Relaxed structures from a DFT study of AlMe3 adsorbed on AlN(10-10), with one OH on each top Al and one H on each top N

They can include metastable forms and reference structures, such as a clean host or a free molecule. Learned potentials proposed many of the starting structures, and made any amorphous part.

A slab (Al49C3H33N48O12), relaxed in r2SCAN+rVV10 with the first 66 atoms held:
145
Lattice="10.556 0 0 -4.6852 8.7729 0 0 0 34" pbc="T T F"
H 3.759 1.331 5
H 6.495 2.793 5.001
H -1.322 4.256 5
H 1.415 5.717 5.001
H 4.154 7.18 5
H -3.665 8.642 5.001
O 1.744 0.235 5.521
O 4.482 1.697 5.521
O 7.219 3.159 5.521
O -0.599 4.622 5.521
O 2.139 6.083 5.521
O 4.877 7.546 5.521
H 8.129 1.276 6.295
H 0.311 2.738 6.295
H 3.049 4.2 6.295
H 5.787 5.662 6.295
H -2.032 7.125 6.295
H 0.706 8.587 6.295
Al 1.382 0.71 7.15
N 8.305 0.917 7.241
Al 4.12 2.172 7.15
N 0.487 2.38 7.241
Al 6.857 3.634 7.15
N 3.225 3.842 7.241
Al -0.961 5.096 7.15
N 5.963 5.304 7.241
Al 1.777 6.558 7.15
N -1.856 6.766 7.241
Al 4.515 8.021 7.15
N 0.882 8.228 7.241
Al 6.636 0.75 8.088
N 3.014 0.944 8.072
Al -1.182 2.212 8.088
N 5.751 2.406 8.072
Al 1.556 3.675 8.088
N 8.489 3.868 8.072
Al 4.293 5.137 8.088
N 0.671 5.33 8.072
Al -3.525 6.599 8.088
N 3.409 6.792 8.072
Al -0.787 8.061 8.088
N -4.409 8.254 8.072
N 6.924 0.212 9.869
Al 2.738 1.462 9.861
N -0.894 1.675 9.868
Al 5.475 2.924 9.861
N 1.844 3.137 9.868
Al -2.343 4.386 9.861
N 4.582 4.599 9.869
Al 0.395 5.848 9.861
N -3.237 6.061 9.869
Al 3.133 7.31 9.861
N -0.499 7.523 9.869
Al -4.685 8.772 9.861
Al 5.278 0.001 10.768
N 1.645 0.212 10.762
Al 8.015 1.463 10.768
N 4.383 1.675 10.762
Al 0.197 2.925 10.768
N 7.121 3.137 10.762
Al 2.935 4.387 10.768
N -0.697 4.599 10.762
Al 5.673 5.849 10.768
N 2.041 6.061 10.762
Al -2.145 7.311 10.768
N 4.778 7.523 10.762
Al 1.366 0.729 12.553
N 8.297 0.945 12.556
Al 4.106 2.194 12.551
N 0.471 2.404 12.556
Al 6.845 3.657 12.554
N 3.211 3.867 12.551
Al -0.976 5.117 12.554
N 5.954 5.333 12.562
Al 1.763 6.58 12.551
N -1.873 6.79 12.562
Al 4.504 8.042 12.553
N 0.871 8.255 12.554
N 3.014 0.942 13.448
N 5.754 2.404 13.448
Al 4.301 5.117 13.449
N 3.409 6.793 13.448
Al -0.775 8.043 13.447
Al 6.651 0.732 13.452
Al -1.172 2.195 13.464
Al 1.565 3.654 13.451
N -2.068 3.873 13.463
N 0.671 5.329 13.451
Al -3.512 6.577 13.477
N -4.407 8.251 13.461
Al 10.541 0.023 15.241
N 6.93 0.213 15.237
Al 2.725 1.485 15.227
Al 5.465 2.948 15.226
N 1.84 3.135 15.23
N 4.575 4.596 15.223
Al 0.389 5.864 15.232
Al 3.125 7.329 15.229
N -0.493 7.524 15.23
N 9.658 1.676 15.25
Al -2.351 4.401 15.251
N -3.233 6.063 15.294
N 1.66 0.188 16.083
N 4.399 1.65 16.07
N 7.13 3.111 16.082
N -0.678 4.574 16.093
N 2.06 6.032 16.074
N 4.79 7.502 16.082
Al 0.611 8.763 16.133
Al 8.023 1.44 16.179
Al 0.215 2.895 16.169
Al 2.944 4.354 16.159
Al 5.65 5.819 16.175
Al -2.119 7.312 16.159
H 1.46 0.554 17.024
H 4.192 1.998 17.015
H 6.93 3.445 17.033
H 1.872 6.363 17.026
H 4.58 7.846 17.028
H -0.846 4.864 17.062
O 8.156 0.83 17.789
O 0.443 2.304 17.775
O 3.105 3.753 17.775
O 5.685 5.157 17.766
O -1.624 6.968 17.828
O 0.73 8.132 17.751
H -0.728 7.382 17.994
H 1.135 2.705 18.312
H 3.833 4.145 18.274
H 8.752 1.254 18.416
H 1.313 8.519 18.411
H 6.038 5.622 18.533
H 6.184 7.831 18.835
H 7.666 3.95 18.942
H -1.155 4.078 19.24
C -2.136 4.461 19.55
Al -2.207 6.448 19.573
C 6.559 7.339 19.743
H 5.726 6.755 20.149
H 0.191 6.867 20.503
H -3.847 8.155 20.46
H -0.733 8.367 20.532
H 8.277 4.085 20.57
C -0.806 7.284 20.684
H -1.005 7.14 21.751

A slab (Al49C3H33N48O12), relaxed in r2SCAN+rVV10 with the first 66 atoms held:
145
Lattice="10.556 0 0 -4.6852 8.7729 0 0 0 34" pbc="T T F"
H 3.759 1.331 5
H 6.495 2.793 5.001
H -1.322 4.256 5
H 1.415 5.717 5.001
H 4.154 7.18 5
H -3.665 8.642 5.001
O 1.744 0.235 5.521
O 4.482 1.697 5.521
O 7.219 3.159 5.521
O -0.599 4.622 5.521
O 2.139 6.083 5.521
O 4.877 7.546 5.521
H 8.129 1.276 6.295
H 0.311 2.738 6.295
H 3.049 4.2 6.295
H 5.787 5.662 6.295
H -2.032 7.125 6.295
H 0.706 8.587 6.295
Al 1.382 0.71 7.15
N 8.305 0.917 7.241
Al 4.12 2.172 7.15
N 0.487 2.38 7.241
Al 6.857 3.634 7.15
N 3.225 3.842 7.241
Al -0.961 5.096 7.15
N 5.963 5.304 7.241
Al 1.777 6.558 7.15
N -1.856 6.766 7.241
Al 4.515 8.021 7.15
N 0.882 8.228 7.241
Al 6.636 0.75 8.088
N 3.014 0.944 8.072
Al -1.182 2.212 8.088
N 5.751 2.406 8.072
Al 1.556 3.675 8.088
N 8.489 3.868 8.072
Al 4.293 5.137 8.088
N 0.671 5.33 8.072
Al -3.525 6.599 8.088
N 3.409 6.792 8.072
Al -0.787 8.061 8.088
N -4.409 8.254 8.072
N 6.924 0.212 9.869
Al 2.738 1.462 9.861
N -0.894 1.675 9.868
Al 5.475 2.924 9.861
N 1.844 3.137 9.868
Al -2.343 4.386 9.861
N 4.582 4.599 9.869
Al 0.395 5.848 9.861
N -3.237 6.061 9.869
Al 3.133 7.31 9.861
N -0.499 7.523 9.869
Al -4.685 8.772 9.861
Al 5.278 0.001 10.768
N 1.645 0.212 10.762
Al 8.015 1.463 10.768
N 4.383 1.675 10.762
Al 0.197 2.925 10.768
N 7.121 3.137 10.762
Al 2.935 4.387 10.768
N -0.697 4.599 10.762
Al 5.673 5.849 10.768
N 2.041 6.061 10.762
Al -2.145 7.311 10.768
N 4.778 7.523 10.762
Al 1.368 0.731 12.551
N 8.288 0.942 12.562
Al 4.109 2.194 12.553
N 0.476 2.406 12.554
Al 6.842 3.654 12.553
N 3.216 3.87 12.556
Al -0.974 5.118 12.55
N 5.946 5.328 12.556
Al 1.765 6.581 12.554
N -1.869 6.791 12.551
Al 4.5 8.042 12.554
N 0.874 8.257 12.562
N 3.014 0.944 13.448
Al -1.17 2.194 13.447
N -2.066 3.866 13.448
N 0.673 5.328 13.447
Al -0.78 8.042 13.449
Al 6.649 0.729 13.477
N 5.754 2.402 13.461
Al 1.57 3.656 13.452
Al 4.303 5.119 13.464
Al 7.041 6.578 13.451
N 3.408 6.798 13.464
N 6.146 8.253 13.451
Al -0.006 0.016 15.232
Al 2.73 1.48 15.229
N -0.888 1.676 15.23
Al 5.461 2.947 15.24
N 1.85 3.138 15.236
Al -2.356 4.41 15.227
N 4.577 4.601 15.25
Al 0.384 5.873 15.226
N 7.315 6.06 15.23
N -0.506 7.52 15.223
N 6.928 0.215 15.295
Al 3.125 7.325 15.252
N 1.665 0.183 16.074
N 4.394 1.652 16.082
Al 0.217 2.915 16.133
N 7.135 3.114 16.082
N -0.681 4.574 16.07
N 2.05 6.035 16.081
N 4.798 7.499 16.095
Al 8.042 1.466 16.159
Al 2.943 4.365 16.178
Al 5.691 5.82 16.17
Al -2.136 7.278 16.16
Al 0.57 8.742 16.176
H 1.478 0.514 17.026
H 4.185 1.998 17.027
H 6.936 3.478 17.023
H -0.887 4.922 17.015
H 1.846 6.369 17.031
H 4.63 7.787 17.064
O 8.538 1.13 17.829
O 0.339 2.286 17.751
O 3.078 3.757 17.789
O 5.913 5.228 17.776
O -1.975 6.677 17.775
O 0.609 8.075 17.764
H 9.436 1.54 17.993
H 6.604 5.628 18.316
H -1.246 7.066 18.275
H 0.921 2.675 18.411
H 3.684 4.175 18.41
H 0.965 8.54 18.53
H 5.775 1.988 18.786
H 2.653 6.907 18.898
H 4.355 7.062 19.335
Al 7.941 0.638 19.577
C 3.346 7.426 19.57
C 6.144 1.52 19.709
H 5.309 0.938 20.118
H 6.277 2.353 20.409
H -0.23 1.095 20.519
H -1.173 2.583 20.529
H 3.126 7.038 20.572
C 9.323 1.5 20.69
H 9.119 1.363 21.757

A slab (Al49C3H33N48O12), relaxed in r2SCAN+rVV10 with the first 66 atoms held:
145
Lattice="10.556 0 0 -4.6852 8.7729 0 0 0 34" pbc="T T F"
H 3.759 1.331 5
H 6.495 2.793 5.001
H -1.322 4.256 5
H 1.415 5.717 5.001
H 4.154 7.18 5
H -3.665 8.642 5.001
O 1.744 0.235 5.521
O 4.482 1.697 5.521
O 7.219 3.159 5.521
O -0.599 4.622 5.521
O 2.139 6.083 5.521
O 4.877 7.546 5.521
H 8.129 1.276 6.295
H 0.311 2.738 6.295
H 3.049 4.2 6.295
H 5.787 5.662 6.295
H -2.032 7.125 6.295
H 0.706 8.587 6.295
Al 1.382 0.71 7.15
N 8.305 0.917 7.241
Al 4.12 2.172 7.15
N 0.487 2.38 7.241
Al 6.857 3.634 7.15
N 3.225 3.842 7.241
Al -0.961 5.096 7.15
N 5.963 5.304 7.241
Al 1.777 6.558 7.15
N -1.856 6.766 7.241
Al 4.515 8.021 7.15
N 0.882 8.228 7.241
Al 6.636 0.75 8.088
N 3.014 0.944 8.072
Al -1.182 2.212 8.088
N 5.751 2.406 8.072
Al 1.556 3.675 8.088
N 8.489 3.868 8.072
Al 4.293 5.137 8.088
N 0.671 5.33 8.072
Al -3.525 6.599 8.088
N 3.409 6.792 8.072
Al -0.787 8.061 8.088
N -4.409 8.254 8.072
N 6.924 0.212 9.869
Al 2.738 1.462 9.861
N -0.894 1.675 9.868
Al 5.475 2.924 9.861
N 1.844 3.137 9.868
Al -2.343 4.386 9.861
N 4.582 4.599 9.869
Al 0.395 5.848 9.861
N -3.237 6.061 9.869
Al 3.133 7.31 9.861
N -0.499 7.523 9.869
Al -4.685 8.772 9.861
Al 5.278 0.001 10.768
N 1.645 0.212 10.762
Al 8.015 1.463 10.768
N 4.383 1.675 10.762
Al 0.197 2.925 10.768
N 7.121 3.137 10.762
Al 2.935 4.387 10.768
N -0.697 4.599 10.762
Al 5.673 5.849 10.768
N 2.041 6.061 10.762
Al -2.145 7.311 10.768
N 4.778 7.523 10.762
Al 1.366 0.73 12.553
N 8.297 0.946 12.556
Al 4.106 2.194 12.55
N 0.471 2.404 12.556
Al 6.845 3.657 12.554
N 3.211 3.867 12.551
Al -0.976 5.118 12.554
N 5.955 5.333 12.562
Al 1.763 6.58 12.551
N -1.872 6.79 12.562
Al 4.504 8.042 12.553
N 0.872 8.255 12.554
N 3.014 0.942 13.448
N 5.754 2.404 13.447
Al 4.301 5.118 13.449
N 3.409 6.793 13.448
Al -0.775 8.043 13.447
Al 6.651 0.732 13.452
Al -1.173 2.195 13.463
Al 1.565 3.654 13.452
N -2.067 3.874 13.464
N 0.671 5.329 13.451
Al -3.512 6.577 13.477
N -4.407 8.251 13.461
Al 10.541 0.023 15.24
N 6.93 0.214 15.236
Al 2.725 1.486 15.227
N 9.658 1.677 15.249
Al 5.465 2.949 15.226
N 1.839 3.136 15.23
N 4.575 4.596 15.223
Al 0.389 5.865 15.232
Al 3.125 7.329 15.229
N -0.493 7.525 15.23
Al -2.35 4.401 15.252
N -3.232 6.064 15.294
N 1.659 0.19 16.081
N 4.399 1.65 16.07
N 7.13 3.111 16.081
N -0.678 4.575 16.095
N 2.06 6.032 16.074
N 4.79 7.501 16.082
Al 0.612 8.764 16.133
Al 8.024 1.441 16.178
Al 0.214 2.896 16.17
Al 2.944 4.354 16.16
Al 5.651 5.818 16.176
Al -2.119 7.315 16.159
H 1.46 0.553 17.023
H 4.193 1.998 17.015
H 6.925 3.445 17.031
H 1.873 6.363 17.026
H 4.58 7.846 17.027
H -0.845 4.864 17.065
O 8.161 0.833 17.789
O 0.434 2.303 17.776
O 3.106 3.753 17.775
O 5.693 5.149 17.764
O -1.624 6.984 17.829
O 0.736 8.134 17.751
H -0.725 7.391 17.992
H 1.121 2.703 18.32
H 3.835 4.142 18.274
H 8.773 1.247 18.406
H 1.316 8.525 18.411
H 6.047 5.616 18.53
H 6.165 7.853 18.762
H 7.765 4.006 18.894
H -1.106 4.18 19.382
C -2.126 4.53 19.588
Al -2.229 6.515 19.58
C 6.524 7.39 19.691
H 5.686 6.807 20.091
H -3.91 8.225 20.39
H 0.145 7.002 20.539
H -0.808 8.485 20.509
H 8.185 4.137 20.582
C -0.863 7.405 20.691
H -1.078 7.288 21.758

The free adsorbate (AlC3H9), relaxed in r2SCAN+rVV10:
13
AlC3H9
Al 0.008 -0.004 -0.017
C 1.572 0.954 0.653
H 2.52 0.469 0.411
H 1.528 1.027 1.746
H 1.617 1.984 0.288
C -1.687 0.945 -0.217
H -1.749 1.393 -1.216
H -1.8 1.769 0.492
H -2.559 0.294 -0.121
C 0.123 -1.904 -0.454
H -0.616 -2.218 -1.194
H 1.11 -2.202 -0.814
H -0.069 -2.506 0.443
